Relaxed point defects in BaV8O21 (P-1)

Each is one defect in a periodic cell, named by the atoms that it adds and removes. Nearby atoms may have rearranged, and its site needn't be the most stable one. Unless it was free, the lattice is the bulk crystal's, which may come from another functional.

Ti in place of one V atom (Ba4O84TiV31, charge +3), loosely relaxed in r2SCAN:
120
Lattice="5.3389 -7.5495 -0.0424 8.8772 7.5301 0.0561 0.0222 0.1546 14.8624" pbc="T T T"
O 0.024 -0.025 0.025
O 10.686 0.01 0.019
O 3.573 -0.142 0.088
O 3.577 -2.989 0.529
O 7.14 -2.909 0.496
O 10.649 -2.88 0.52
O 8.872 4.576 0.592
O 7.124 -5.764 0.673
O 5.335 1.796 0.698
O 8.869 1.76 0.789
O 12.465 1.753 0.774
V 8.892 -2.573 0.97
V 3.564 1.283 0.968
V 5.362 -6.202 1.106
V 5.34 -2.876 1.057
V 7.097 4.695 1.127
V 10.664 4.696 1.145
V 7.093 1.382 1.152
V 10.669 1.36 1.184
O 8.867 -1.402 2.038
O 5.436 -4.341 2.102
O 8.923 -4.07 2.112
O 5.33 -1.685 2.134
O 1.806 -1.661 2.157
O 6.997 3.216 2.168
O 10.671 3.199 2.158
O 7.117 5.868 2.221
O 5.342 -6.866 2.587
O 7.051 0.721 2.639
O 3.604 0.887 2.588
O 10.732 0.68 2.653
V 3.572 2.759 3.686
O 3.67 -5.102 3.828
O 7.214 -5.328 3.909
O 8.913 2.568 3.916
V 5.478 -4.76 4.013
O 5.215 2.214 4.003
V 7.242 2.831 4.064
V 10.82 2.894 4.058
Ba 5.404 -0.532 4.543
O 5.564 -3.27 4.622
Ba 12.516 -0.415 4.645
O 7.077 4.312 4.698
O 10.847 4.337 4.734
O 8.861 -3.523 4.843
O 5.335 -5.788 5.602
O 10.709 1.75 5.569
O 7.038 1.75 5.613
O 3.564 1.337 5.727
Ti 8.905 -4.26 6.553
O 3.687 -1.448 6.584
O 6.831 -1.252 6.71
O 10.967 -1.232 6.718
O 8.851 6.222 6.697
O 3.576 -4.376 7.047
O 7.105 -4.275 7.041
O 3.67 1.319 7.05
O 8.876 3.247 6.959
V 7.134 2.63 7.141
V 10.646 2.599 7.106
O 5.376 3.325 7.056
V 5.34 -4.948 7.151
O 8.901 -2.745 7.685
V 3.568 -2.508 7.792
V 7.027 -2.384 7.839
V 10.79 -2.364 7.848
V 8.91 5.08 7.831
O 10.663 4.437 7.868
O 5.321 -3.145 8.001
O 7.16 4.444 8.026
O 10.53 1.465 8.238
O 5.415 -6.098 8.275
O 7.157 1.506 8.289
O 3.508 -1.593 9.286
O 7.097 -1.554 9.351
O 10.693 -1.528 9.357
O 8.962 5.913 9.369
O 3.337 -4.204 10.107
O 5.071 3.42 10.145
O 7.14 -4.193 10.157
O 8.842 3.309 10.236
Ba 1.721 0.514 10.297
Ba 8.882 0.562 10.27
V 3.404 -2.769 10.806
V 6.983 -2.74 10.863
V 10.506 -2.72 10.859
V 8.747 4.781 10.9
O 5.297 -2.46 11.004
O 8.852 -2.191 11.047
O 1.753 -2.263 11.06
O 7.079 5.123 11.065
O 7.063 -0.514 12.235
O 3.54 -0.55 12.277
O 10.716 -0.487 12.252
O 8.918 6.989 12.332
O 7.109 -5.729 12.671
O 5.4 1.832 12.705
O 3.564 -3.106 12.761
O 7.171 -3.074 12.771
O 8.877 1.792 12.767
O 12.496 1.756 12.778
O 8.92 4.445 12.834
O 5.321 4.496 12.819
V 3.572 -1.38 13.657
V 7.092 -1.178 13.707
V 10.729 -1.182 13.706
V 3.593 -4.611 13.799
V 7.138 -4.558 13.773
V 5.372 2.983 13.798
V 8.907 6.297 13.794
V 8.914 2.974 13.852
O 5.346 -1.663 14.124
O 8.912 -1.54 14.093
O 1.814 -1.649 14.162
O 7.137 5.909 14.193
O 5.375 -4.442 14.356
O 3.577 2.999 14.412
O 10.686 3.043 14.412
O 7.134 3.113 14.422
O 7.091 0.162 14.858

Ti in place of one V atom (Ba4O84TiV31, atomic moments summing to 0.8 μB), loosely relaxed in r2SCAN:
120
Lattice="5.3389 -7.5495 -0.0424 8.8772 7.5301 0.0561 0.0222 0.1546 14.8624" pbc="T T T"
O 3.556 -2.91 0.473
O 7.11 -2.949 0.482
O 10.669 -2.939 0.51
O 8.871 4.597 0.519
O 7.056 -5.784 0.691
O 5.386 1.752 0.726
O 8.89 1.773 0.732
O 12.427 1.772 0.729
V 5.327 -2.84 1.036
V 5.33 -6.177 1.088
V 8.884 -2.801 1.074
V 7.114 1.356 1.139
V 10.66 1.359 1.131
V 7.1 4.698 1.099
V 10.649 4.724 1.096
Ti 3.55 1.4 1.284
O 5.314 -4.299 2.068
O 8.893 -4.267 2.103
O 5.345 -1.652 2.119
O 1.76 -1.626 2.102
O 8.876 -1.607 2.122
O 7.128 3.233 2.123
O 10.661 3.236 2.113
O 7.117 5.881 2.189
O 5.315 -6.849 2.564
O 7.103 0.686 2.615
O 10.703 0.68 2.602
O 3.615 0.769 2.864
O 12.487 2.395 3.837
O 7.139 -4.984 3.857
O 5.427 2.457 3.866
O 8.953 2.527 3.888
V 5.481 -4.634 3.993
V 3.73 2.837 4.034
V 7.292 2.914 4.048
V 10.832 2.917 4.022
O 5.388 -3.151 4.64
Ba 5.316 -0.365 4.602
Ba 12.446 -0.37 4.632
O 9.065 -3.263 4.686
O 7.232 4.402 4.685
O 10.882 4.37 4.687
O 5.284 -5.757 5.544
O 3.609 1.729 5.61
O 7.088 1.789 5.591
O 10.713 1.773 5.59
O 3.695 -1.354 6.633
O 10.798 -1.364 6.631
O 7.035 -1.313 6.626
O 8.801 6.232 6.662
O 7.113 -4.291 6.918
O 8.885 3.26 6.969
V 5.355 -4.94 7.086
O 3.576 -4.34 7.058
V 3.545 2.624 7.1
V 7.127 2.603 7.135
V 10.655 2.622 7.105
O 5.347 3.194 7.097
V 7.116 -2.468 7.746
O 8.895 -3.059 7.779
V 3.589 -2.479 7.782
V 10.693 -2.495 7.777
O 10.663 4.489 7.829
V 8.884 5.08 7.787
O 5.359 -3.116 7.916
O 7.126 4.426 7.958
O 5.437 -6.093 8.211
O 7.21 1.45 8.259
O 3.443 1.516 8.269
O 10.547 1.49 8.251
O 7.177 -1.652 9.296
O 3.531 -1.619 9.296
O 10.631 -1.648 9.299
O 8.932 5.901 9.332
O 7.041 -4.257 10.194
O 3.358 -4.213 10.161
Ba 1.801 0.51 10.246
Ba 8.901 0.498 10.235
O 5.132 3.302 10.23
O 8.812 3.291 10.224
V 3.395 -2.77 10.85
V 6.96 -2.774 10.84
V 10.513 -2.797 10.857
V 8.73 4.773 10.87
O 5.299 -2.407 10.986
O 1.728 -2.273 11.021
O 8.85 -2.29 11.041
O 7.063 5.136 11.028
O 7.145 -0.563 12.243
O 3.524 -0.543 12.242
O 10.644 -0.561 12.254
O 8.906 6.986 12.295
O 7.12 -5.755 12.686
O 3.57 -3.107 12.732
O 5.37 1.769 12.745
O 8.892 1.789 12.713
O 12.474 1.756 12.738
O 7.145 -3.106 12.754
O 5.347 4.44 12.803
O 8.893 4.442 12.785
V 3.585 -4.589 13.741
V 3.577 -1.188 13.74
V 7.129 -1.234 13.721
V 10.687 -1.244 13.723
V 7.145 -4.587 13.789
V 5.353 2.931 13.827
V 8.909 2.968 13.807
V 8.9 6.312 13.77
O 1.778 -1.633 14.109
O 5.375 -1.644 14.099
O 8.919 -1.649 14.129
O 7.117 5.895 14.163
O 5.355 -4.445 14.321
O 3.573 3.066 14.367
O 7.143 3.092 14.372
O 10.675 3.061 14.357
O 3.578 0.104 14.854
O 7.169 0.129 14.858
O 10.686 0.136 14.863
O 14.199 0.126 14.865

Ti in place of one V atom (Ba4O84TiV31, charge +2, atomic moments summing to 0.8 μB), loosely relaxed in r2SCAN:
120
Lattice="5.3389 -7.5495 -0.0424 8.8772 7.5301 0.0561 0.0222 0.1546 14.8624" pbc="T T T"
O 0.025 -0.01 0.005
O 10.686 0.013 0.012
O 3.572 -0.122 0.087
O 3.574 -2.973 0.513
O 7.137 -2.898 0.49
O 10.655 -2.867 0.503
O 8.878 4.595 0.565
O 7.121 -5.75 0.677
O 5.336 1.808 0.712
O 8.872 1.77 0.775
O 12.459 1.764 0.758
V 8.894 -2.59 0.984
V 3.56 1.295 0.974
V 5.355 -6.187 1.091
V 5.339 -2.872 1.064
V 7.102 4.7 1.124
V 10.664 4.704 1.138
V 7.096 1.397 1.15
V 10.665 1.37 1.169
O 8.873 -1.401 2.034
O 5.414 -4.325 2.093
O 8.935 -4.052 2.132
O 5.329 -1.675 2.139
O 1.803 -1.65 2.148
O 10.672 3.215 2.148
O 7.032 3.235 2.151
O 7.122 5.878 2.215
O 5.329 -6.861 2.567
O 7.068 0.734 2.637
O 10.731 0.695 2.641
O 3.59 0.886 2.596
V 3.629 2.717 3.685
O 3.674 -5.108 3.821
O 7.197 -5.324 3.882
O 8.921 2.579 3.917
V 5.527 -4.759 4.014
O 5.248 2.228 3.958
V 10.856 2.899 4.049
V 7.254 2.828 4.063
O 5.603 -3.263 4.617
Ba 5.384 -0.505 4.563
Ba 12.513 -0.405 4.645
O 7.079 4.313 4.693
O 10.883 4.345 4.724
O 8.868 -3.62 4.898
O 5.323 -5.785 5.613
O 7.062 1.75 5.623
O 10.712 1.753 5.57
O 3.478 1.244 5.892
Ti 8.897 -4.351 6.608
O 3.697 -1.462 6.569
O 6.84 -1.262 6.696
O 10.941 -1.257 6.693
O 8.844 6.227 6.684
O 8.879 3.259 6.957
O 3.568 -4.369 7.058
O 7.087 -4.277 7.071
V 7.134 2.628 7.141
V 10.64 2.602 7.099
O 5.369 3.292 7.086
V 5.331 -4.951 7.156
O 3.569 1.255 7.226
O 8.893 -2.778 7.693
V 3.566 -2.504 7.789
V 7.029 -2.393 7.83
V 10.773 -2.386 7.83
V 8.906 5.087 7.823
O 10.659 4.447 7.863
O 5.314 -3.14 8.008
O 7.157 4.446 8.009
O 10.523 1.468 8.234
O 5.399 -6.104 8.283
O 7.176 1.506 8.295
O 3.509 -1.575 9.277
O 7.105 -1.558 9.342
O 10.686 -1.547 9.338
O 8.958 5.924 9.359
O 3.333 -4.186 10.104
O 7.134 -4.196 10.17
O 8.854 3.315 10.232
O 5.067 3.401 10.163
Ba 1.731 0.521 10.276
Ba 8.892 0.556 10.262
V 3.403 -2.748 10.799
V 6.983 -2.734 10.863
V 10.505 -2.729 10.858
V 8.748 4.79 10.892
O 5.301 -2.444 10.999
O 8.854 -2.195 11.042
O 1.756 -2.247 11.053
O 7.078 5.117 11.051
O 7.078 -0.521 12.244
O 3.542 -0.547 12.276
O 10.706 -0.505 12.252
O 8.917 6.986 12.32
O 7.114 -5.729 12.674
O 5.39 1.822 12.719
O 3.569 -3.102 12.753
O 7.168 -3.08 12.768
O 8.879 1.795 12.755
O 12.495 1.764 12.764
O 8.922 4.443 12.82
O 5.319 4.481 12.811
V 3.575 -1.376 13.66
V 7.098 -1.175 13.724
V 10.726 -1.185 13.717
V 3.591 -4.603 13.787
V 7.138 -4.553 13.772
V 5.371 2.985 13.8
V 8.912 2.981 13.837
V 8.905 6.305 13.791
O 5.346 -1.654 14.124
O 8.911 -1.552 14.097
O 1.817 -1.64 14.151
O 7.14 5.91 14.181
O 5.374 -4.44 14.352
O 3.576 3.003 14.422
O 10.686 3.048 14.403
O 7.134 3.112 14.415
O 7.093 0.172 14.86

Sb in place of one V atom (Ba4O84SbV31), loosely relaxed in r2SCAN:
120
Lattice="5.3389 -7.5495 -0.0424 8.8772 7.5301 0.0561 0.0222 0.1546 14.8624" pbc="T T T"
O 3.563 -0.066 0.004
O 7.159 -0.036 0.007
O 10.667 -0.019 0.011
O 14.154 -0.046 0.015
O 7.124 -2.961 0.479
O 10.664 -2.952 0.51
O 3.561 -2.917 0.464
O 8.871 4.591 0.509
O 7.025 -5.782 0.669
O 5.414 1.756 0.706
O 8.896 1.776 0.74
O 12.42 1.785 0.732
V 5.332 -2.852 1.039
V 5.276 -6.205 1.087
V 8.89 -2.763 1.072
V 7.155 1.34 1.145
V 10.657 1.356 1.14
V 7.103 4.687 1.103
V 10.652 4.713 1.096
Sb 3.546 1.465 1.217
O 5.311 -4.302 2.066
O 8.894 -4.253 2.105
O 5.352 -1.651 2.106
O 1.763 -1.625 2.091
O 8.881 -1.577 2.125
O 7.133 3.229 2.123
O 10.659 3.237 2.112
O 7.113 5.877 2.185
O 5.295 -6.875 2.56
O 7.108 0.668 2.616
O 10.699 0.674 2.608
O 3.595 0.776 2.933
O 12.476 2.386 3.838
O 7.124 -4.98 3.864
O 5.431 2.464 3.88
O 8.947 2.526 3.893
V 5.472 -4.63 3.999
V 10.825 2.913 4.03
V 3.728 2.8 4.092
V 7.286 2.923 4.059
O 5.376 -3.146 4.648
Ba 5.312 -0.383 4.594
Ba 12.443 -0.366 4.642
O 9.043 -3.284 4.712
O 7.233 4.413 4.693
O 10.879 4.366 4.694
O 5.281 -5.755 5.553
O 3.614 1.713 5.645
O 7.092 1.795 5.605
O 10.709 1.773 5.6
O 10.788 -1.364 6.615
O 3.686 -1.343 6.625
O 7.049 -1.314 6.608
O 8.809 6.237 6.654
O 7.117 -4.294 6.931
O 8.886 3.267 6.975
V 5.351 -4.934 7.089
O 3.574 -4.328 7.054
V 3.546 2.631 7.131
V 7.128 2.608 7.144
V 10.654 2.629 7.109
O 5.345 3.2 7.106
V 7.117 -2.459 7.738
O 8.896 -3.053 7.792
V 3.589 -2.467 7.776
V 10.694 -2.483 7.775
O 10.664 4.498 7.833
V 8.887 5.089 7.784
O 5.358 -3.105 7.903
O 7.127 4.438 7.95
O 5.423 -6.085 8.218
O 3.452 1.535 8.31
O 7.211 1.457 8.272
O 10.553 1.502 8.262
O 3.54 -1.601 9.289
O 7.165 -1.625 9.277
O 10.642 -1.622 9.286
O 8.927 5.919 9.324
O 3.369 -4.194 10.149
O 7.059 -4.234 10.166
Ba 1.778 0.513 10.234
Ba 8.903 0.506 10.236
O 5.127 3.327 10.202
O 8.814 3.304 10.207
V 6.977 -2.751 10.814
V 10.513 -2.776 10.839
V 3.402 -2.748 10.834
V 8.73 4.787 10.856
O 5.316 -2.405 10.992
O 1.735 -2.267 11.013
O 8.858 -2.263 11.023
O 7.064 5.136 11.03
O 3.528 -0.551 12.249
O 7.152 -0.569 12.258
O 10.648 -0.569 12.268
O 8.905 6.978 12.304
O 7.072 -5.754 12.648
O 3.567 -3.095 12.733
O 7.185 -3.127 12.743
O 5.424 1.773 12.696
O 8.906 1.785 12.705
O 12.456 1.773 12.725
O 5.312 4.417 12.799
O 8.897 4.43 12.772
V 3.569 -4.571 13.728
V 7.097 -4.579 13.745
V 3.581 -1.218 13.733
V 7.13 -1.239 13.736
V 10.693 -1.246 13.741
V 5.398 2.935 13.779
V 8.919 2.976 13.788
V 8.901 6.295 13.776
O 5.382 -1.663 14.094
O 8.924 -1.667 14.143
O 1.78 -1.638 14.106
O 7.111 5.869 14.159
O 5.35 -4.455 14.309
O 3.571 2.908 14.423
O 7.148 3.075 14.367
O 10.673 3.063 14.36

Sb in place of one V atom (Ba4O84SbV31, charge +2, atomic moments summing to 1.7 μB), loosely relaxed in r2SCAN:
120
Lattice="5.3389 -7.5495 -0.0424 8.8772 7.5301 0.0561 0.0222 0.1546 14.8624" pbc="T T T"
O 10.683 -0.001 0.015
O 3.579 -0.063 0.114
O 7.129 -0.031 0.054
O 3.551 -2.904 0.473
O 7.114 -2.931 0.474
O 10.651 -2.923 0.511
O 8.87 4.615 0.507
O 7.026 -5.768 0.67
O 5.425 1.811 0.68
O 8.892 1.787 0.732
O 12.42 1.811 0.744
V 5.328 -2.835 1.046
V 5.271 -6.193 1.102
V 8.883 -2.713 1.078
V 7.155 1.357 1.149
V 10.655 1.362 1.145
V 7.094 4.713 1.089
V 10.645 4.746 1.114
Sb 3.564 1.563 1.162
O 5.317 -4.3 2.066
O 8.842 -4.215 2.095
O 1.779 -1.597 2.116
O 5.347 -1.65 2.131
O 8.864 -1.536 2.14
O 7.124 3.238 2.092
O 10.652 3.253 2.124
O 7.111 5.887 2.185
O 5.286 -6.881 2.564
O 10.689 0.69 2.617
O 7.093 0.751 2.66
O 3.775 0.881 2.938
O 7.1 -5.062 3.822
O 5.292 2.417 3.786
O 12.489 2.378 3.825
O 8.942 2.556 3.896
V 5.414 -4.664 3.995
V 7.275 2.828 3.991
V 10.825 2.912 4.015
V 3.553 2.786 4.129
Ba 12.419 -0.422 4.634
O 7.089 4.301 4.644
O 5.359 -3.193 4.659
Ba 5.37 -0.45 4.667
O 10.883 4.348 4.711
O 9.01 -3.311 4.761
O 5.284 -5.785 5.542
O 7.032 1.741 5.546
O 10.708 1.741 5.554
O 3.587 1.691 5.653
O 7.067 -1.368 6.602
O 10.772 -1.404 6.606
O 3.67 -1.379 6.661
O 8.797 6.201 6.677
O 8.873 3.24 6.923
O 3.568 -4.362 7.03
O 7.114 -4.323 6.951
V 5.349 -4.965 7.084
V 7.117 2.581 7.086
V 10.644 2.587 7.071
O 5.339 3.182 7.082
V 3.55 2.608 7.154
V 7.117 -2.493 7.749
O 8.894 -3.086 7.824
V 3.569 -2.53 7.778
V 10.694 -2.51 7.773
O 10.656 4.441 7.819
V 8.882 5.041 7.787
O 5.344 -3.13 7.923
O 7.132 4.408 7.955
O 5.413 -6.118 8.207
O 7.204 1.432 8.209
O 10.54 1.463 8.22
O 3.481 1.509 8.328
O 3.421 -1.686 9.34
O 7.165 -1.624 9.275
O 10.648 -1.627 9.279
O 9.02 5.855 9.364
O 3.615 -4.249 10.185
O 7.138 -4.207 10.155
Ba 1.775 0.542 10.246
Ba 8.897 0.51 10.223
O 5.171 3.344 10.189
O 8.786 3.272 10.218
V 10.558 -2.762 10.823
V 7.095 -2.734 10.807
V 3.657 -2.801 10.85
V 8.713 4.75 10.87
O 5.377 -2.351 11.019
O 1.782 -2.296 11.017
O 8.87 -2.243 11.023
O 7.063 5.148 11.037
O 3.513 -0.466 12.316
O 7.161 -0.526 12.281
O 10.648 -0.541 12.265
O 8.923 6.991 12.303
O 7.039 -5.715 12.638
O 3.484 -3.052 12.715
O 7.188 -3.092 12.74
O 5.44 1.801 12.664
O 8.93 1.797 12.71
O 8.971 4.451 12.749
O 12.445 1.796 12.752
O 5.3 4.449 12.785
V 7.081 -4.547 13.737
V 7.117 -1.22 13.743
V 10.688 -1.225 13.731
V 5.411 2.957 13.748
V 3.556 -4.551 13.754
V 3.566 -1.167 13.777
V 8.928 2.983 13.791
V 8.895 6.324 13.782
O 1.774 -1.589 14.143
O 5.361 -1.647 14.091
O 7.11 5.877 14.142
O 8.914 -1.621 14.15
O 5.337 -4.409 14.297
O 7.161 3.108 14.329
O 3.571 2.936 14.38
O 10.672 3.088 14.374
O 14.158 0.141 14.871

Sb in place of one V atom (Ba4O84SbV31, charge +4, atomic moments summing to 1.7 μB), loosely relaxed in r2SCAN:
120
Lattice="5.3389 -7.5495 -0.0424 8.8772 7.5301 0.0561 0.0222 0.1546 14.8624" pbc="T T T"
O 7.041 0.018 0.008
O 3.58 -0.125 0.051
O 3.571 -2.986 0.502
O 7.131 -2.889 0.459
O 10.652 -2.84 0.466
O 7.114 -5.746 0.623
O 8.877 4.586 0.556
O 5.333 1.82 0.666
O 8.859 1.762 0.78
O 12.461 1.765 0.766
V 8.886 -2.542 0.936
V 3.557 1.31 0.892
V 5.339 -2.87 1.039
V 5.358 -6.192 1.081
V 7.091 4.709 1.096
V 10.66 4.706 1.134
V 7.08 1.408 1.156
V 10.66 1.374 1.184
O 8.855 -1.366 1.997
O 5.452 -4.335 2.084
O 8.948 -4.033 2.051
O 5.317 -1.68 2.117
O 6.991 3.237 2.135
O 1.806 -1.656 2.151
O 10.677 3.203 2.152
O 7.123 5.885 2.185
O 3.563 0.917 2.528
O 5.361 -6.859 2.56
O 10.732 0.687 2.647
O 7.002 0.779 2.661
V 3.559 2.686 3.55
O 3.695 -5.134 3.823
O 8.91 2.573 3.905
O 7.231 -5.393 3.959
V 5.517 -4.783 3.973
V 7.248 2.793 4.023
V 10.862 2.866 4.038
O 5.093 2.184 4.08
O 5.598 -3.297 4.588
Ba 5.261 -0.53 4.57
Ba 12.543 -0.455 4.62
O 7.05 4.269 4.671
O 10.895 4.301 4.732
O 8.79 -3.511 4.757
O 10.702 1.712 5.547
O 5.329 -5.811 5.613
O 7.035 1.721 5.598
O 3.537 1.237 6.446
Sb 8.881 -4.28 6.494
O 3.621 -1.48 6.66
O 6.755 -1.207 6.739
O 10.99 -1.189 6.739
O 8.868 6.204 6.739
O 8.862 3.243 6.931
O 7.049 -4.202 7.023
O 5.381 3.382 7.025
V 5.294 -4.982 7.136
O 3.545 -4.405 7.052
V 10.608 2.55 7.076
V 7.137 2.613 7.091
O 8.879 -2.723 7.692
V 3.516 -2.574 7.831
O 3.526 1.302 7.811
V 6.957 -2.335 7.864
V 10.814 -2.315 7.87
O 10.636 4.369 7.897
V 8.905 5.051 7.857
O 5.29 -3.148 8.027
O 7.151 4.452 8.036
O 10.495 1.424 8.215
O 5.414 -6.119 8.267
O 7.143 1.506 8.253
O 3.397 -1.679 9.367
O 7.085 -1.513 9.371
O 10.692 -1.484 9.37
O 9.048 5.885 9.414
O 3.604 -4.266 10.135
O 7.289 -4.163 10.126
O 5.129 3.45 10.125
O 8.792 3.305 10.229
Ba 1.778 0.533 10.272
Ba 8.869 0.587 10.274
V 3.676 -2.831 10.828
V 7.159 -2.734 10.869
V 10.574 -2.711 10.865
V 8.732 4.769 10.91
O 5.381 -2.445 11.012
O 8.878 -2.149 11.031
O 1.792 -2.288 11.066
O 7.074 5.16 11.06
O 7.075 -0.495 12.238
O 10.713 -0.49 12.234
O 3.547 -0.555 12.255
O 8.945 6.989 12.303
O 7.092 -5.719 12.639
O 3.492 -3.115 12.723
O 7.187 -3.068 12.746
O 5.408 1.83 12.68
O 12.475 1.737 12.785
O 8.884 1.794 12.767
O 8.978 4.449 12.792
O 5.304 4.491 12.785
V 3.568 -1.378 13.64
V 7.124 -4.556 13.746
V 7.089 -1.152 13.713
V 10.733 -1.156 13.706
V 3.572 -4.629 13.803
V 5.375 2.984 13.768
V 8.913 2.978 13.846
V 8.912 6.315 13.775
O 5.333 -1.675 14.088
O 8.906 -1.516 14.067
O 7.148 5.908 14.145
O 1.817 -1.628 14.161
O 5.359 -4.424 14.316
O 3.573 2.99 14.368
O 10.678 3.049 14.411
O 7.138 3.128 14.389
O 0.039 0.147 14.859
O 10.72 0.186 14.862

Sb in place of one V atom (Ba4O84SbV31, charge +1, atomic moments summing to 0.8 μB), loosely relaxed in r2SCAN:
120
Lattice="5.3389 -7.5495 -0.0424 8.8772 7.5301 0.0561 0.0222 0.1546 14.8624" pbc="T T T"
O 10.677 -0.007 0.019
O 14.154 -0.032 0.013
O 3.577 -0.081 0.1
O 7.16 -0.036 0.057
O 3.566 -2.907 0.49
O 7.127 -2.94 0.483
O 10.66 -2.934 0.518
O 8.876 4.619 0.527
O 7.039 -5.778 0.679
O 5.43 1.793 0.679
O 8.903 1.798 0.743
O 12.426 1.806 0.743
V 5.275 -6.204 1.087
V 5.34 -2.841 1.059
V 8.894 -2.731 1.084
V 7.169 1.354 1.139
V 10.663 1.364 1.136
V 7.101 4.711 1.101
V 10.656 4.743 1.116
Sb 3.573 1.541 1.157
O 5.33 -4.301 2.079
O 8.855 -4.235 2.096
O 5.364 -1.656 2.145
O 1.792 -1.589 2.108
O 8.877 -1.556 2.15
O 7.123 3.238 2.102
O 10.663 3.262 2.132
O 7.106 5.883 2.201
O 5.276 -6.876 2.561
O 10.697 0.702 2.616
O 7.109 0.758 2.66
O 3.786 0.859 2.937
O 7.108 -5.088 3.823
O 5.297 2.393 3.789
O 12.495 2.392 3.832
O 8.948 2.56 3.899
V 5.425 -4.669 3.999
V 7.278 2.822 3.994
V 10.83 2.921 4.025
V 3.558 2.765 4.133
Ba 12.411 -0.412 4.64
O 7.084 4.297 4.642
O 9.011 -3.323 4.746
O 5.389 -3.194 4.656
Ba 5.396 -0.45 4.679
O 10.883 4.364 4.705
O 5.282 -5.781 5.546
O 7.04 1.739 5.549
O 10.716 1.762 5.566
O 3.595 1.683 5.66
O 3.682 -1.379 6.615
O 7.094 -1.366 6.606
O 10.76 -1.407 6.599
O 8.798 6.201 6.624
O 7.123 -4.331 6.949
O 8.877 3.242 6.926
O 3.573 -4.356 7.048
V 5.349 -4.957 7.092
V 7.124 2.586 7.09
V 10.651 2.61 7.089
O 5.339 3.172 7.083
V 3.552 2.603 7.163
O 8.9 -3.098 7.834
V 3.584 -2.495 7.774
V 7.124 -2.491 7.758
V 10.696 -2.51 7.774
O 10.656 4.465 7.826
V 8.88 5.066 7.765
O 5.36 -3.131 7.9
O 7.124 4.405 7.93
O 5.413 -6.109 8.216
O 7.214 1.442 8.22
O 10.536 1.477 8.231
O 3.479 1.504 8.337
O 3.542 -1.619 9.278
O 7.162 -1.624 9.274
O 10.654 -1.619 9.269
O 8.928 5.906 9.299
O 3.371 -4.2 10.157
O 7.055 -4.223 10.162
Ba 1.77 0.512 10.242
Ba 8.898 0.518 10.234
O 5.142 3.348 10.185
O 8.819 3.312 10.204
V 3.411 -2.751 10.832
V 10.523 -2.755 10.822
V 6.979 -2.741 10.814
V 8.74 4.797 10.846
O 5.317 -2.387 10.996
O 1.747 -2.251 11.011
O 8.861 -2.253 11.017
O 7.075 5.149 11.028
O 3.528 -0.485 12.307
O 7.154 -0.541 12.281
O 10.652 -0.544 12.27
O 8.908 6.99 12.305
O 7.044 -5.726 12.643
O 3.573 -3.055 12.746
O 7.182 -3.099 12.746
O 5.458 1.802 12.665
O 8.926 1.802 12.707
O 12.462 1.808 12.737
O 5.32 4.447 12.792
O 8.911 4.448 12.774
V 7.089 -4.556 13.74
V 3.572 -4.538 13.741
V 7.13 -1.235 13.744
V 10.696 -1.233 13.733
V 3.582 -1.197 13.763
V 5.422 2.957 13.752
V 8.933 2.993 13.787
V 8.904 6.302 13.773
O 1.785 -1.614 14.126
O 5.384 -1.639 14.116
O 8.924 -1.638 14.153
O 7.113 5.884 14.162
O 5.356 -4.432 14.327
O 3.579 2.927 14.38
O 7.163 3.092 14.362
O 10.68 3.086 14.38
